Relaxed structures: Fm-3m Pt(100) on P4/nmm PbClF(001)

9 cells of Pt(100) on 4 of PbClF(001), with [01-1] along [100]; the film is strained by −2.1% and −2.1% in the plane and +3.2% along its normal. The learned potential PET-MAD placed the film on the substrate, for up to three pairs of terminations. DFT then relaxed up to 6 Å on each side of the interface, with the rest of the substrate held and the rest of the film rigid, and the same atoms of each slab alone.

The interface (Cl24F24Pb24Pt54), relaxed in r2SCAN+rVV10:
126
Lattice="8.1752 0 0 0 8.1752 0 0 0 44.8" pbc="T T F"
Cl 2.05 0.005 6.527
Cl 6.137 0.005 6.527
Cl 2.05 4.093 6.527
Cl 6.137 4.093 6.527
Pb 4.081 2.035 7.612
Pb 8.169 2.035 7.612
Pb 4.081 6.123 7.612
Pb 8.169 6.123 7.612
F 0.001 0.006 9.109
F 4.089 0.006 9.109
F 2.046 2.047 9.105
F 6.133 2.047 9.105
F 0.001 4.093 9.109
F 4.089 4.093 9.109
F 2.046 6.135 9.105
F 6.133 6.135 9.105
Pb 2.044 0.002 10.59
Pb 6.132 0.002 10.59
Pb 2.044 4.089 10.59
Pb 6.132 4.089 10.59
Cl 0 2.044 11.658
Cl 4.088 2.044 11.658
Cl 0 6.131 11.658
Cl 4.088 6.131 11.658
Cl 2.044 0 13.799
Cl 6.131 0 13.799
Cl 2.044 4.088 13.799
Cl 6.131 4.088 13.799
Pb 0 2.044 14.844
Pb 4.088 2.044 14.844
Pb 0 6.131 14.844
Pb 4.088 6.131 14.844
F 0 0 16.325
F 4.088 0 16.325
F 2.044 2.044 16.325
F 6.131 2.044 16.325
F 0 4.088 16.325
F 4.088 4.088 16.325
F 2.044 6.131 16.325
F 6.131 6.131 16.325
Pb 2.044 0 17.807
Pb 6.131 0 17.807
Pb 2.044 4.088 17.807
Pb 6.131 4.088 17.807
Cl 0 2.044 18.852
Cl 4.088 2.044 18.852
Cl 0 6.131 18.852
Cl 4.088 6.131 18.852
Cl 2.044 0 20.993
Cl 6.131 0 20.993
Cl 2.044 4.088 20.993
Cl 6.131 4.088 20.993
Pb 0.035 2.081 22.025
Pb 4.051 2.082 22.026
Pb 0.034 6.096 22.025
Pb 4.051 6.096 22.026
F 0.004 0.002 23.471
F 4.083 0.001 23.474
F 2.042 1.968 23.509
F 6.132 2.05 23.472
F 4.164 4.089 23.511
F 8.095 4.09 23.508
F 6.131 6.129 23.473
F 2.042 6.211 23.509
Pb 6.131 0.003 24.832
Pb 2.042 0.002 24.895
Pb 6.13 4.09 24.895
Pb 2.04 4.091 25.628
Cl 4.157 1.976 25.879
Cl 8.102 1.976 25.88
Cl 4.159 6.209 25.881
Cl 8.099 6.208 25.882
Pt 4.74 1.405 28.12
Pt 7.515 1.406 28.121
Pt 4.74 6.806 28.118
Pt 7.514 6.807 28.117
Pt 2.04 4.106 28.349
Pt 2.04 1.368 28.427
Pt 4.778 4.104 28.427
Pt 7.477 4.105 28.427
Pt 2.039 6.844 28.427
Pt 6.128 0.014 30.008
Pt 0.614 0.017 30.341
Pt 3.466 0.017 30.341
Pt 6.128 2.677 30.34
Pt 6.127 5.529 30.342
Pt 0.664 2.73 30.369
Pt 3.415 2.729 30.369
Pt 0.664 5.481 30.368
Pt 3.415 5.481 30.368
Pt 2.04 1.371 32.346
Pt 4.773 4.103 32.346
Pt 7.482 4.104 32.346
Pt 2.04 6.837 32.346
Pt 4.786 1.358 32.361
Pt 7.469 1.358 32.361
Pt 2.04 4.104 32.395
Pt 4.785 6.849 32.361
Pt 7.47 6.849 32.361
Pt 0.677 0.015 34.38
Pt 3.403 0.015 34.38
Pt 6.128 0.015 34.38
Pt 0.677 2.74 34.38
Pt 3.403 2.74 34.38
Pt 6.128 2.74 34.38
Pt 0.677 5.465 34.38
Pt 3.403 5.465 34.38
Pt 6.128 5.465 34.38
Pt 2.039 1.377 36.403
Pt 4.764 1.377 36.403
Pt 7.489 1.377 36.403
Pt 2.039 4.102 36.403
Pt 4.764 4.102 36.403
Pt 7.489 4.102 36.403
Pt 2.039 6.827 36.403
Pt 4.764 6.827 36.403
Pt 7.489 6.827 36.403
Pt 0.677 0.017 38.376
Pt 3.402 0.017 38.376
Pt 6.127 0.017 38.376
Pt 0.677 2.742 38.376
Pt 3.402 2.742 38.376
Pt 6.127 2.742 38.376
Pt 0.677 5.467 38.376
Pt 3.402 5.467 38.376
Pt 6.127 5.467 38.376

The strained slab of Fm-3m Pt(100) alone (Pt54), relaxed in r2SCAN+rVV10:
54
Lattice="8.1752 0 0 0 8.1752 0 0 0 23.04" pbc="T T F"
Pt 2.041 1.381 6.496
Pt 4.766 1.381 6.496
Pt 7.491 1.38 6.496
Pt 2.042 4.105 6.496
Pt 4.767 4.105 6.496
Pt 7.492 4.105 6.496
Pt 2.041 6.831 6.496
Pt 4.766 6.831 6.496
Pt 7.491 6.83 6.496
Pt 0.679 0.018 8.489
Pt 3.404 0.018 8.489
Pt 6.129 0.018 8.489
Pt 0.68 2.743 8.489
Pt 3.405 2.743 8.489
Pt 6.13 2.743 8.489
Pt 0.68 5.468 8.489
Pt 3.405 5.468 8.489
Pt 6.13 5.468 8.489
Pt 2.042 1.379 10.505
Pt 4.767 1.379 10.505
Pt 7.492 1.379 10.505
Pt 2.042 4.104 10.505
Pt 4.767 4.104 10.505
Pt 7.492 4.104 10.505
Pt 2.042 6.829 10.505
Pt 4.767 6.829 10.505
Pt 7.492 6.829 10.505
Pt 0.68 0.015 12.527
Pt 3.405 0.015 12.527
Pt 6.13 0.015 12.527
Pt 0.68 2.74 12.527
Pt 3.405 2.74 12.527
Pt 6.13 2.74 12.527
Pt 0.68 5.465 12.527
Pt 3.405 5.465 12.527
Pt 6.13 5.465 12.527
Pt 2.041 1.377 14.549
Pt 4.766 1.377 14.549
Pt 7.492 1.377 14.549
Pt 2.041 4.102 14.549
Pt 4.766 4.102 14.549
Pt 7.492 4.102 14.549
Pt 2.041 6.827 14.549
Pt 4.766 6.827 14.549
Pt 7.492 6.827 14.549
Pt 0.679 0.017 16.522
Pt 3.404 0.017 16.522
Pt 6.129 0.017 16.522
Pt 0.679 2.742 16.522
Pt 3.404 2.742 16.522
Pt 6.129 2.742 16.522
Pt 0.679 5.467 16.522
Pt 3.404 5.467 16.522
Pt 6.129 5.467 16.522
